Relaxed surfaces of MnIr (P4/mmm)

Miller indices refer to the conventional cell with roughly a = 2.7 Å, c = 3.7 Å. A slab's termination, or an adsorbate's site, needn't be the most stable one. Unless it was free, the lattice is the bulk crystal's, which may come from another functional.

A (101) slab (8 Ir and 8 Mn atoms), relaxed in RPBE:
16
Lattice="5.3277 0 0 2.5149 4.6968 0 0 0 20.8965" pbc="T T F"
Mn 0.005 0.003 7.144
Mn 3.927 2.352 7.144
Ir 6.574 2.341 7.229
Ir 5.167 4.69 7.229
Mn 1.402 0.84 9.342
Mn 5.324 3.188 9.342
Ir 4.065 0.839 9.377
Ir 2.659 3.188 9.377
Ir 5.482 1.688 11.519
Ir 4.075 4.036 11.519
Mn 2.817 1.687 11.554
Mn 6.738 4.035 11.554
Ir 2.973 0.185 13.667
Ir 1.567 2.534 13.667
Mn 0.293 0.175 13.752
Mn 4.214 2.524 13.752

A (101) slab with H added as an adsorbate (1 H, 24 Ir and 24 Mn atoms), relaxed in RPBE with the first 24 atoms held:
49
Lattice="7.8427 4.6968 0 -0.2979 9.3936 0 0 0 20.8965" pbc="T T F"
Mn 0.005 0.003 5.894
Mn 3.927 2.352 5.894
Mn 2.52 4.7 5.894
Mn 1.114 7.048 5.894
Mn 6.442 7.048 5.894
Mn 5.035 9.397 5.894
Ir 1.246 2.341 5.979
Ir 5.167 4.69 5.979
Ir 3.761 7.038 5.979
Ir 2.354 9.387 5.979
Ir 7.682 9.387 5.979
Ir 6.276 11.735 5.979
Mn 1.402 0.84 8.092
Mn -0.004 3.188 8.092
Ir 2.659 3.188 8.127
Mn 5.324 3.188 8.092
Ir 1.252 5.536 8.127
Mn 3.917 5.537 8.092
Ir 6.58 5.536 8.127
Ir -0.154 7.884 8.127
Mn 2.511 7.885 8.092
Ir 5.174 7.884 8.127
Ir 3.767 10.233 8.127
Mn 6.432 10.233 8.092
Ir 0.156 1.689 10.272
Mn 2.812 1.688 10.305
Mn 1.409 4.03 10.305
Ir 4.078 4.038 10.268
Mn 6.741 4.037 10.303
Mn 0.002 6.386 10.301
Ir 2.669 6.377 10.279
Mn 5.335 6.385 10.303
Ir 1.266 8.734 10.269
Mn 3.926 8.729 10.301
Ir 6.593 8.736 10.269
Ir 5.177 11.085 10.279
Ir 1.577 2.54 12.445
Ir 0.151 4.905 12.411
Ir 5.506 4.893 12.408
Ir 4.096 7.227 12.419
Ir 2.691 9.56 12.411
Ir 6.6 11.941 12.419
Mn 2.812 4.895 12.503
Mn 1.406 7.228 12.504
Mn 6.741 7.229 12.491
Mn 0.008 9.575 12.491
Mn 5.331 9.57 12.504
Mn 3.938 11.91 12.503
H 2.701 3.215 13.587

A (101) slab with H added as an adsorbate (1 H, 24 Ir and 24 Mn atoms, net moment 0.1 μB), relaxed in RPBE with the first 24 atoms held:
49
Lattice="7.8427 4.6968 0 -0.2979 9.3936 0 0 0 20.8965" pbc="T T F"
Mn 0.005 0.003 5.894
Mn 3.927 2.352 5.894
Mn 2.52 4.7 5.894
Mn 1.114 7.048 5.894
Mn 6.442 7.048 5.894
Mn 5.035 9.397 5.894
Ir 1.246 2.341 5.979
Ir 5.167 4.69 5.979
Ir 3.761 7.038 5.979
Ir 2.354 9.387 5.979
Ir 7.682 9.387 5.979
Ir 6.276 11.735 5.979
Mn 1.402 0.84 8.092
Mn -0.004 3.188 8.092
Ir 2.659 3.188 8.127
Mn 5.324 3.188 8.092
Ir 1.252 5.536 8.127
Mn 3.917 5.537 8.092
Ir 6.58 5.536 8.127
Ir -0.154 7.884 8.127
Mn 2.511 7.885 8.092
Ir 5.174 7.884 8.127
Ir 3.767 10.233 8.127
Mn 6.432 10.233 8.092
Ir 0.154 1.687 10.263
Mn 2.813 1.685 10.301
Mn 1.41 4.036 10.299
Ir 4.075 4.036 10.263
Mn 6.738 4.035 10.299
Mn -0.006 6.378 10.323
Ir 2.667 6.386 10.272
Mn 5.329 6.381 10.301
Ir 1.263 8.731 10.272
Mn 3.927 8.733 10.306
Ir 6.594 8.732 10.272
Ir 5.185 11.085 10.272
Ir 1.561 2.538 12.405
Ir 5.49 4.875 12.405
Ir 4.081 7.229 12.414
Ir 2.674 9.579 12.414
Mn 0.296 0.192 12.497
Mn 4.205 2.519 12.497
Ir 0.177 4.85 12.465
Mn 2.824 4.868 12.497
Mn 1.41 7.226 12.5
Mn 6.72 7.215 12.497
Mn 5.312 9.562 12.496
Ir 6.576 11.957 12.465
H -0.171 6.279 13.548

A (101) slab with S added as an adsorbate (24 Ir, 24 Mn and 1 S atoms, net moment 0.8 μB), relaxed in RPBE with the first 24 atoms held:
49
Lattice="7.8427 4.6968 0 -0.2979 9.3936 0 0 0 20.8965" pbc="T T F"
Mn 0.005 0.003 5.894
Mn 3.927 2.352 5.894
Mn 2.52 4.7 5.894
Mn 1.114 7.048 5.894
Mn 6.442 7.048 5.894
Mn 5.035 9.397 5.894
Ir 1.246 2.341 5.979
Ir 5.167 4.69 5.979
Ir 3.761 7.038 5.979
Ir 2.354 9.387 5.979
Ir 7.682 9.387 5.979
Ir 6.276 11.735 5.979
Mn 1.402 0.84 8.092
Mn -0.004 3.188 8.092
Ir 2.659 3.188 8.127
Mn 5.324 3.188 8.092
Ir 1.252 5.536 8.127
Mn 3.917 5.537 8.092
Ir 6.58 5.536 8.127
Ir -0.154 7.884 8.127
Mn 2.511 7.885 8.092
Ir 5.174 7.884 8.127
Ir 3.767 10.233 8.127
Mn 6.432 10.233 8.092
Ir 0.16 1.691 10.286
Mn 1.4 4.029 10.328
Ir 4.063 4.041 10.276
Mn 6.736 4.036 10.299
Mn 0 6.384 10.298
Ir 2.667 6.371 10.276
Mn 5.337 6.387 10.3
Ir 1.263 8.726 10.267
Mn 3.925 8.73 10.299
Ir 6.596 8.736 10.286
Mn 2.517 11.077 10.298
Ir 5.178 11.085 10.267
Ir 5.488 4.882 12.408
Ir 4.082 7.231 12.408
Ir 2.678 9.571 12.402
Ir 6.591 11.934 12.402
Ir 1.575 2.467 12.498
Ir 0.105 4.921 12.498
Mn 2.852 4.899 12.519
Mn 1.403 7.247 12.489
Mn 6.706 7.207 12.487
Mn -0.01 9.558 12.491
Mn 5.31 9.57 12.491
Mn 3.94 11.907 12.489
S 1.497 4.087 14.166

A (101) slab with S added as an adsorbate (24 Ir, 24 Mn and 1 S atoms, net moment 1.4 μB), relaxed in RPBE with the first 24 atoms held:
49
Lattice="7.8427 4.6968 0 -0.2979 9.3936 0 0 0 20.8965" pbc="T T F"
Mn 0.005 0.003 5.894
Mn 3.927 2.352 5.894
Mn 2.52 4.7 5.894
Mn 1.114 7.048 5.894
Mn 6.442 7.048 5.894
Mn 5.035 9.397 5.894
Ir 1.246 2.341 5.979
Ir 5.167 4.69 5.979
Ir 3.761 7.038 5.979
Ir 2.354 9.387 5.979
Ir 7.682 9.387 5.979
Ir 6.276 11.735 5.979
Mn 1.402 0.84 8.092
Mn -0.004 3.188 8.092
Ir 2.659 3.188 8.127
Mn 5.324 3.188 8.092
Ir 1.252 5.536 8.127
Mn 3.917 5.537 8.092
Ir 6.58 5.536 8.127
Ir -0.154 7.884 8.127
Mn 2.511 7.885 8.092
Ir 5.174 7.884 8.127
Ir 3.767 10.233 8.127
Mn 6.432 10.233 8.092
Ir 0.155 1.696 10.291
Mn 1.406 4.033 10.347
Ir 4.069 4.036 10.27
Mn 6.734 4.034 10.298
Mn -0.002 6.395 10.279
Ir 2.666 6.379 10.27
Mn 5.33 6.383 10.303
Ir 1.261 8.735 10.266
Mn 3.922 8.729 10.298
Ir 6.598 8.729 10.291
Mn 2.526 11.07 10.279
Ir 5.185 11.079 10.266
Ir 5.479 4.878 12.408
Ir 4.074 7.224 12.408
Ir 2.666 9.572 12.399
Ir 6.586 11.922 12.399
Ir 1.571 2.473 12.512
Ir 0.109 4.915 12.512
Mn 2.814 4.876 12.508
Mn 1.39 7.222 12.478
Mn 6.699 7.202 12.54
Mn -0.029 9.532 12.495
Mn 5.279 9.566 12.495
Mn 3.912 11.907 12.478
S 0.22 3.322 14.187

A (101) slab with S added as an adsorbate (24 Ir, 24 Mn and 1 S atoms), relaxed in RPBE with the first 24 atoms held:
49
Lattice="7.8427 4.6968 0 -0.2979 9.3936 0 0 0 20.8965" pbc="T T F"
Mn 0.005 0.003 5.894
Mn 3.927 2.352 5.894
Mn 2.52 4.7 5.894
Mn 1.114 7.048 5.894
Mn 6.442 7.048 5.894
Mn 5.035 9.397 5.894
Ir 1.246 2.341 5.979
Ir 5.167 4.69 5.979
Ir 3.761 7.038 5.979
Ir 2.354 9.387 5.979
Ir 7.682 9.387 5.979
Ir 6.276 11.735 5.979
Mn 1.402 0.84 8.092
Mn -0.004 3.188 8.092
Ir 2.659 3.188 8.127
Mn 5.324 3.188 8.092
Ir 1.252 5.536 8.127
Mn 3.917 5.537 8.092
Ir 6.58 5.536 8.127
Ir -0.154 7.884 8.127
Mn 2.511 7.885 8.092
Ir 5.174 7.884 8.127
Ir 3.767 10.233 8.127
Mn 6.432 10.233 8.092
Ir 0.164 1.693 10.273
Mn 2.81 1.694 10.315
Mn 1.413 4.026 10.315
Ir 4.082 4.04 10.268
Mn 6.74 4.044 10.299
Mn 0.004 6.387 10.297
Ir 2.668 6.37 10.281
Mn 5.34 6.382 10.299
Ir 1.267 8.731 10.267
Mn 3.928 8.73 10.297
Ir 6.591 8.737 10.267
Ir 5.171 11.087 10.281
Ir 0.15 4.92 12.398
Ir 5.523 4.903 12.397
Ir 4.104 7.24 12.403
Ir 2.704 9.552 12.398
Ir 6.616 11.943 12.403
Ir 1.568 2.534 12.465
Mn 2.831 4.907 12.525
Mn 1.424 7.227 12.506
Mn 6.748 7.234 12.482
Mn 0.015 9.579 12.482
Mn 5.339 9.586 12.506
Mn 3.958 11.922 12.525
S 2.931 3.351 14.202

A (101) slab (24 Ir and 24 Mn atoms), relaxed in RPBE with the first 24 atoms held:
48
Lattice="7.8427 4.6968 0 -0.2979 9.3936 0 0 0 20.8965" pbc="T T F"
Mn 0.005 0.003 5.894
Mn 3.927 2.352 5.894
Mn 2.52 4.7 5.894
Mn 1.114 7.048 5.894
Mn 6.442 7.048 5.894
Mn 5.035 9.397 5.894
Ir 1.246 2.341 5.979
Ir 5.167 4.69 5.979
Ir 3.761 7.038 5.979
Ir 2.354 9.387 5.979
Ir 7.682 9.387 5.979
Ir 6.276 11.735 5.979
Mn 1.402 0.84 8.092
Mn -0.004 3.188 8.092
Ir 2.659 3.188 8.127
Mn 5.324 3.188 8.092
Ir 1.252 5.536 8.127
Mn 3.917 5.537 8.092
Ir 6.58 5.536 8.127
Ir -0.154 7.884 8.127
Mn 2.511 7.885 8.092
Ir 5.174 7.884 8.127
Ir 3.767 10.233 8.127
Mn 6.432 10.233 8.092
Ir 0.158 1.69 10.269
Mn 2.819 1.688 10.303
Mn 1.412 4.036 10.302
Ir 4.077 4.037 10.27
Mn 6.739 4.036 10.305
Mn 0.006 6.386 10.303
Ir 2.671 6.385 10.27
Mn 5.334 6.385 10.305
Ir 1.265 8.734 10.269
Mn 3.926 8.733 10.305
Ir 6.594 8.735 10.269
Ir 5.186 11.082 10.269
Ir 1.57 2.534 12.414
Ir 0.163 4.885 12.414
Ir 5.489 4.884 12.417
Ir 4.083 7.231 12.417
Ir 2.677 9.58 12.417
Ir 6.598 11.928 12.417
Mn 0.293 0.176 12.504
Mn 4.216 2.524 12.501
Mn 2.809 4.873 12.502
Mn 1.402 7.222 12.501
Mn 6.731 7.222 12.5
Mn 5.323 9.569 12.504
